Relaxed surfaces of BaBON (R-3c)

Miller indices refer to the conventional cell with roughly a = 12.8 Å, c = 7.3 Å. A slab's termination, or an adsorbate's site, needn't be the most stable one. Unless it was free, the lattice is the bulk crystal's, which may come from another functional.

A (01-12) slab (18 B, 18 Ba, 18 N and 18 O atoms), relaxed in r2SCAN with the first 24 atoms held:
72
Lattice="7.7503 0 0 0 12.6407 0 0 0 26.505" pbc="T T F"
Ba 4.984 9.181 11.585
Ba 1.109 9.78 11.585
O 7.321 7.748 12.42
O 3.446 11.213 12.42
N 4.568 0.74 12.821
N 0.693 5.581 12.821
B 0.749 7.026 12.841
B 4.624 11.935 12.841
Ba 1.9 0.599 13.253
B 5.775 1.411 13.253
O 5.775 2.856 13.253
O 1.9 3.464 13.253
B 1.9 4.909 13.253
Ba 5.775 5.722 13.253
N 1.9 7.8 13.253
N 5.775 11.161 13.253
N 6.981 0.74 13.684
N 3.106 5.581 13.684
B 3.051 7.026 13.664
B 6.926 11.935 13.664
O 4.229 7.748 14.085
O 0.353 11.213 14.085
Ba 6.566 9.181 14.92
Ba 2.69 9.78 14.92
Ba 2.238 2.637 8.123
Ba 6.113 3.684 8.123
O 4.741 1.613 8.753
O 0.866 4.708 8.753
B 5.937 0.824 9.059
B 2.062 5.496 9.059
N 7.203 1.595 9.25
N 3.328 4.725 9.25
N 1.962 6.902 9.213
N 5.837 12.059 9.213
Ba 7.197 7.284 9.553
Ba 3.322 11.677 9.553
B 3.121 7.649 9.657
B 6.996 11.312 9.657
B 0.518 0.765 9.854
B 4.394 5.556 9.854
O 3.039 9.05 9.859
O 6.914 9.911 9.859
N 4.392 6.965 10.001
N 0.516 11.996 10.001
O 1.698 1.503 10.321
O 5.573 4.817 10.321
Ba 3.939 2.85 11.283
Ba 0.064 3.471 11.283
Ba 7.61 2.85 15.223
Ba 3.735 3.471 15.223
O 2.101 1.503 16.184
O 5.976 4.817 16.184
N 7.158 6.965 16.504
N 3.283 11.996 16.504
O 0.761 9.05 16.646
O 4.636 9.911 16.646
B 3.281 0.765 16.651
B 7.156 5.556 16.651
B 0.678 7.649 16.848
B 4.554 11.312 16.848
Ba 4.353 7.284 16.952
Ba 0.478 11.677 16.952
N 4.346 1.595 17.255
N 0.471 4.725 17.255
N 1.837 6.902 17.292
N 5.712 12.059 17.292
B 5.613 0.824 17.446
B 1.738 5.496 17.446
O 6.809 1.613 17.752
O 2.933 4.708 17.752
Ba 1.562 2.637 18.382
Ba 5.437 3.684 18.382

A (11-23) slab (30 B, 30 Ba, 30 N and 30 O atoms), relaxed in r2SCAN with the first 48 atoms held:
120
Lattice="7.7503 0 0 -2.5581 19.3158 0 0 0 28.8302" pbc="T T F"
N 0.693 4.506 12.042
O 1.9 2.347 12.062
O -0.429 6.71 12.062
B 1.9 3.765 12.337
B 0.749 5.921 12.337
Ba 4.007 14.547 12.378
Ba 5.775 4.562 12.492
Ba 0.132 15.135 12.492
O 3.446 10.111 12.723
N 3.106 4.342 12.889
N 1.9 6.602 12.889
B 3.051 5.764 13.145
B 4.624 10.74 13.274
N 5.775 9.902 13.53
N 4.568 12.163 13.53
O 4.229 6.393 13.696
Ba 7.542 1.369 13.926
Ba 1.9 11.942 13.926
Ba 3.667 1.957 14.041
B -0.825 10.583 14.081
B 5.775 12.74 14.081
O 0.353 9.794 14.357
N -0.769 11.998 14.377
O 5.775 14.158 14.357
O 1.9 14.755 14.473
N 0.693 16.915 14.453
O -0.429 19.119 14.473
B 1.9 16.173 14.749
B 0.749 18.33 14.749
Ba 6.566 7.64 14.79
Ba 2.69 8.228 14.904
Ba -1.976 16.971 14.904
O 6.004 3.204 15.134
N 3.106 16.75 15.3
N 1.9 19.011 15.3
B 3.051 18.173 15.556
B 7.182 3.833 15.685
N 0.583 2.995 15.941
N -0.624 5.256 15.941
O 4.229 18.801 16.108
Ba 4.458 5.035 16.338
Ba -0.208 13.778 16.338
B 1.733 3.676 16.493
B 0.583 5.832 16.493
Ba 3.667 14.365 16.452
O 2.911 2.887 16.768
N 1.789 5.091 16.788
O 0.583 7.25 16.768
O 0.595 5.091 8.294
Ba -0.762 7.193 8.394
B 1.847 5.579 8.763
N 1.922 7.005 9.007
N 2.904 4.611 9.063
Ba 2.296 14.945 9.23
B 3.251 7.483 9.27
B 4.204 5.219 9.374
N 4.452 6.639 9.361
Ba -1.543 16.047 9.38
N 5.952 11.734 9.644
O 3.4 8.842 9.664
O 4.872 13.977 9.675
Ba 0.093 3.354 9.804
O 5.314 4.348 9.779
B -1.681 13.122 9.779
O -0.833 9.473 9.905
B -0.69 10.863 9.99
Ba 3.824 2.43 10.052
Ba 3.495 11.237 10.117
N -0.396 13.821 10.107
O 0.903 16.929 10.262
N 0.584 11.439 10.511
B 0.622 12.841 10.59
B 2.113 17.64 10.623
N 3.342 16.823 10.746
N 2.042 19.044 10.911
Ba 1.252 8.72 11.248
O 1.794 13.486 11.223
B 4.432 17.523 11.433
B 5.781 0.345 11.515
Ba 5.134 8.18 11.48
N 4.475 18.916 11.745
O -2.155 16.705 11.798
Ba -0.476 18.887 11.825
O 5.696 1.694 11.937
O 4.537 7.903 16.893
Ba 0.4 10.026 17.005
O 2.079 12.208 17.032
N 3.199 9.997 17.086
B 4.452 9.252 17.315
Ba 5.099 1.417 17.35
B 3.242 11.39 17.397
Ba 1.23 0.877 17.582
O -1.87 15.427 17.607
N 5.632 9.869 17.92
N 4.332 12.09 18.084
B 5.562 11.273 18.207
B -0.698 16.072 18.24
N -0.66 17.474 18.319
O -0.979 11.983 18.568
N 0.32 15.092 18.723
Ba 4.18 17.676 18.713
Ba 6.408 7.167 18.778
B 0.614 18.05 18.841
O 3.315 0.124 18.925
Ba 2.389 6.243 19.026
O 4.919 5.249 19.051
B 1.605 15.791 19.051
O 6.832 0.755 19.167
O 2.802 14.935 19.155
N 1.722 17.178 19.186
Ba 1.467 12.865 19.45
N 5.78 2.959 19.47
B 6.028 4.378 19.456
B 6.981 2.114 19.561
Ba 5.378 13.968 19.6
N 0.56 2.592 19.823
N -0.422 4.986 19.767
B 0.635 4.018 20.067
Ba 3.244 2.404 20.436
O 1.887 4.506 20.537

A (10-11) slab (12 B, 12 Ba, 12 N and 12 O atoms), relaxed in r2SCAN with the first 22 atoms held:
48
Lattice="7.7503 0 0 -2.5581 7.316 0 0 0 28.2264" pbc="T T F"
B 1.9 1.457 11.811
N 0.693 2.255 11.776
Ba 5.775 2.159 12.22
N 3.106 1.82 12.522
B 0.749 3.493 12.522
O -0.429 4.329 12.522
Ba 4.984 5.988 12.522
Ba 1.109 6.505 12.823
B 3.051 3.079 13.232
N 1.9 3.955 13.267
O 4.229 3.491 13.96
O 6.004 0.006 14.266
B 7.182 0.418 14.994
N -1.976 6.859 14.96
Ba -1.185 4.308 15.403
B 1.733 0.004 15.705
N 7.126 1.677 15.705
Ba 2.69 4.825 15.705
O 0.353 6.484 15.705
Ba 4.458 1.338 16.006
N 1.789 1.243 16.45
B 0.583 2.04 16.416
O 0.8 3.511 8.373
N 3.166 3.16 8.889
B 2.019 4.026 8.851
Ba 3.974 0.766 9.137
Ba 0.112 1.369 9.327
N 2.007 5.398 9.416
B 4.349 3.687 9.493
O 5.513 2.808 9.628
Ba -0.627 4.954 9.774
B 3.233 5.8 10.046
N 4.466 5.034 10.05
O 3.247 7.07 10.77
O 1.908 0.238 11.027
O 0.574 3.26 17.199
O 4.428 3.743 17.457
B 4.442 5.013 18.18
N 3.208 5.779 18.176
Ba 0.551 5.859 18.452
O 4.719 0.69 18.598
B 3.326 7.127 18.733
N 5.667 5.415 18.811
Ba 2.37 2.128 18.9
Ba 6.258 2.731 19.089
N 7.066 0.337 19.338
B -2.095 6.788 19.375
O -0.876 7.302 19.853

A (01-12) slab (30 B, 30 Ba, 30 N and 30 O atoms), relaxed in r2SCAN with the first 40 atoms held:
120
Lattice="7.7503 0 0 0 12.6407 0 0 0 33.8744" pbc="T T F"
N 6.981 0.74 13.684
N 3.106 5.581 13.684
B 3.051 7.026 13.664
B 6.926 11.935 13.664
O 4.229 7.748 14.085
O 0.353 11.213 14.085
Ba 6.566 9.181 14.92
Ba 2.69 9.78 14.92
Ba 7.542 2.861 15.269
Ba 3.667 3.459 15.269
O 2.129 1.428 16.105
O 6.004 4.892 16.105
B 3.307 0.706 16.526
B 7.182 5.615 16.526
N 7.126 7.06 16.506
N 3.251 11.901 16.506
N 4.458 1.48 16.937
N 0.583 4.841 16.937
Ba 4.458 6.919 16.937
B 0.583 7.732 16.937
O 0.583 9.176 16.937
O 4.458 9.785 16.937
B 4.458 11.229 16.937
Ba 0.583 12.042 16.937
B 5.609 0.706 17.349
B 1.733 5.615 17.349
N 1.789 7.06 17.368
N 5.664 11.901 17.368
O 6.787 1.428 17.77
O 2.911 4.892 17.77
Ba 1.373 2.861 18.605
Ba 5.249 3.459 18.605
Ba 2.35 9.181 18.954
Ba 6.225 9.78 18.954
O 4.687 7.748 19.789
O 0.812 11.213 19.789
N 1.934 0.74 20.191
N 5.809 5.581 20.191
B 5.865 7.026 20.21
B 1.99 11.935 20.21
Ba 2.249 2.628 8.114
Ba 6.124 3.693 8.114
O 4.747 1.622 8.732
O 0.872 4.699 8.732
B 5.939 0.832 9.035
B 2.064 5.489 9.035
N 7.209 1.595 9.23
N 3.334 4.725 9.23
N 1.958 6.895 9.184
N 5.833 12.066 9.184
Ba 7.213 7.296 9.551
Ba 3.338 11.665 9.551
B 3.1 7.644 9.656
B 6.976 11.317 9.656
B 0.517 0.762 9.84
B 4.392 5.558 9.84
O 3.002 9.041 9.888
O 6.877 9.92 9.888
N 4.376 6.967 10.001
N 0.501 11.994 10.001
O 1.699 1.491 10.309
O 5.574 4.829 10.309
Ba 3.932 2.868 11.289
Ba 0.057 3.452 11.289
Ba 4.94 9.107 11.608
Ba 1.065 9.854 11.608
O 7.324 7.723 12.384
O 3.448 11.238 12.384
N 4.572 0.759 12.815
N 0.697 5.561 12.815
B 0.751 7.015 12.831
B 4.626 11.946 12.831
Ba 1.888 0.588 13.201
B 5.78 1.418 13.246
O 5.79 2.874 13.228
O 1.915 3.446 13.228
B 1.905 4.902 13.246
Ba 5.763 5.732 13.201
N 1.887 7.791 13.269
N 5.763 11.17 13.269
B 3.136 1.418 20.628
O 3.125 2.874 20.646
O 7 3.446 20.646
B 7.011 4.902 20.628
N 7.028 7.791 20.606
N 3.153 11.17 20.606
Ba 7.028 0.588 20.673
Ba 3.152 5.732 20.673
B 0.414 7.015 21.044
B 4.289 11.946 21.044
N 4.344 0.759 21.059
N 0.468 5.561 21.059
O 1.592 7.723 21.49
O 5.467 11.238 21.49
Ba 3.976 9.107 22.267
Ba 0.1 9.854 22.267
Ba 4.983 2.868 22.585
Ba 1.108 3.452 22.585
O 7.216 1.491 23.565
O 3.341 4.829 23.565
N 4.539 6.967 23.873
N 0.664 11.994 23.873
B 0.648 0.762 24.034
B 4.523 5.558 24.034
O 5.913 9.041 23.986
O 2.038 9.92 23.986
B 5.815 7.644 24.219
B 1.94 11.317 24.219
Ba 1.703 7.296 24.323
Ba 5.578 11.665 24.323
N 1.706 1.595 24.644
N 5.582 4.725 24.644
N 6.957 6.895 24.691
N 3.082 12.066 24.691
B 2.977 0.832 24.84
B 6.852 5.489 24.84
O 4.168 1.622 25.143
O 0.293 4.699 25.143
Ba 6.667 2.628 25.76
Ba 2.791 3.693 25.76
